Relaxed surfaces of Ge3P5 (C2/m)

Miller indices refer to the conventional cell with roughly a = 19.1 Å, b = 3.5 Å, c = 14.8 Å, beta = 117.8°. A slab's termination, or an adsorbate's site, needn't be the most stable one. Unless it was free, the lattice is the bulk crystal's, which may come from another functional.

A (10-1) slab (12 Ge and 20 P atoms), relaxed in r2SCAN:
32
Lattice="3.5412 0 0 0 17.6323 0 0 0 24.6754" pbc="T T F"
Ge 0 16.891 7.016
P 1.771 15.402 7.231
P 0 6.747 7.928
P 1.771 10.125 8.155
P 0 3.046 8.403
P 0 12.84 8.947
Ge 0 8.857 8.995
Ge 0 0.756 9.056
Ge 1.771 5.973 9.227
Ge 1.771 15.619 9.58
P 1.771 3.663 9.75
P 1.771 11.622 9.822
P 1.771 0.182 10.461
P 0 14.416 10.535
Ge 1.771 7.238 11.35
P 0 8.741 11.349
P 0 4.329 13.326
Ge 1.771 5.832 13.326
P 0 16.286 14.14
P 1.771 12.888 14.214
P 1.771 1.448 14.853
P 1.771 9.407 14.925
Ge 1.771 15.084 15.096
Ge 1.771 7.097 15.449
Ge 0 12.314 15.619
P 0 0.231 15.729
Ge 0 4.213 15.68
P 0 10.024 16.272
P 1.771 2.945 16.52
P 0 6.323 16.747
P 1.771 15.301 17.444
Ge 0 13.811 17.659

A (10-1) slab (12 Ge and 20 P atoms), relaxed in r2SCAN:
32
Lattice="3.5412 0 0 0 17.6323 0 0 0 24.6754" pbc="T T F"
Ge 0 16.946 6.935
P 1.771 15.451 7.11
P 0 6.772 7.928
P 1.771 10.129 8.152
P 0 3.093 8.361
P 0 12.849 8.865
Ge 0 0.799 8.977
Ge 0 8.874 9.009
Ge 1.771 5.997 9.225
Ge 1.771 15.647 9.463
P 1.771 3.684 9.721
P 1.771 11.661 9.785
P 1.771 0.199 10.367
P 0 14.454 10.423
Ge 1.771 7.247 11.355
P 0 8.752 11.365
P 0 4.318 13.31
Ge 1.771 5.823 13.321
P 1.771 12.871 14.308
P 0 16.249 14.252
P 1.771 1.409 14.89
P 1.771 9.386 14.954
Ge 1.771 15.056 15.213
Ge 1.771 7.073 15.45
Ge 0 4.196 15.667
Ge 0 12.271 15.698
P 0 0.221 15.81
P 0 9.977 16.315
P 1.771 2.941 16.523
P 0 6.298 16.747
P 1.771 15.251 17.566
Ge 0 13.756 17.74

A (40-3) slab (18 Ge and 30 P atoms), relaxed in r2SCAN with the first 19 atoms held:
48
Lattice="3.5412 0 0 1.7706 29.4357 0 0 0 26.6319" pbc="T T F"
P 3.541 7.331 10.923
P 3.541 23.179 11.032
P 3.541 12.947 11.197
P 1.771 26.454 11.839
P 1.771 16.223 12.004
P 3.541 2.634 12.114
P 1.771 19.839 12.247
Ge 1.771 22.203 12.189
Ge 1.771 4.117 12.371
Ge 3.541 25.063 12.457
P 3.541 28.989 13.125
P 1.771 27.621 13.75
Ge 3.541 2.112 14.419
Ge 1.771 23.058 14.504
P 1.771 7.335 14.628
Ge 1.771 4.972 14.686
P 3.541 24.541 14.762
P 1.771 10.952 14.872
P 1.771 0.721 15.036
P 3.541 1.895 7.12
P 3.541 6.005 7.182
P 1.771 9.265 8.018
P 1.771 2.69 8.132
P 1.771 14.773 8.246
Ge 1.771 5.042 8.335
Ge 3.541 16.263 8.468
Ge 3.541 7.876 8.626
P 3.541 11.778 9.297
P 1.771 10.417 9.936
Ge 1.771 14.347 10.564
Ge 1.771 5.848 10.671
Ge 3.541 17.172 10.824
P 3.541 19.545 10.79
P 3.541 14.215 15.583
P 3.541 3.993 15.835
P 3.541 19.887 15.947
P 3.541 7.635 16.085
Ge 3.541 10.015 16.059
Ge 1.771 21.356 16.244
Ge 1.771 12.848 16.272
P 1.771 16.82 16.843
P 3.541 15.443 17.445
Ge 3.541 19.321 18.25
Ge 3.541 10.96 18.406
P 1.771 12.457 18.593
Ge 1.771 22.16 18.643
P 1.771 17.889 18.792
P 3.541 21.108 19.746

A (20-3) slab (18 Ge and 30 P atoms), relaxed in r2SCAN with the first 23 atoms held:
48
Lattice="3.5412 0 0 -1.7706 25.0027 0 0 0 28.6176" pbc="T T F"
Ge 0 23.791 11.439
P 0 18.081 11.496
P 1.771 20.924 11.47
P 1.771 1.116 11.836
P 1.771 14.803 12.289
P 1.771 22.84 12.628
Ge 1.771 17.131 12.685
P 0 19.998 12.655
Ge 1.771 7.584 13.219
P 0 6.149 13.673
P 1.771 11.48 13.739
Ge 0 14.47 13.765
Ge 1.771 9.409 14.879
P 0 12.398 14.905
P 1.771 17.729 14.972
Ge 0 16.295 15.426
P 0 1.038 16.016
P 1.771 3.881 15.99
Ge 0 6.748 15.959
P 0 9.076 16.355
P 0 22.762 16.809
P 1.771 5.797 17.148
P 0 2.954 17.175
P 1.771 10.083 6.983
P 0 6.774 7.78
P 0 13.169 7.978
Ge 0 9.089 8.152
P 1.771 11.916 8.212
Ge 1.771 24.488 8.661
P 0 3.463 9.22
P 0 23.079 9.188
Ge 1.771 6.449 9.264
Ge 0 1.369 10.341
P 1.771 4.372 10.392
P 0 9.736 10.409
Ge 1.771 8.309 10.902
Ge 1.771 0.086 17.216
Ge 0 15.546 17.745
P 1.771 14.128 18.213
P 0 19.484 18.254
Ge 1.771 22.462 18.29
Ge 0 17.393 19.375
P 1.771 20.391 19.426
P 1.771 0.804 19.47
Ge 1.771 24.377 19.933
Ge 1.771 14.692 20.552
P 1.771 17.07 20.832
P 0 13.708 21.621
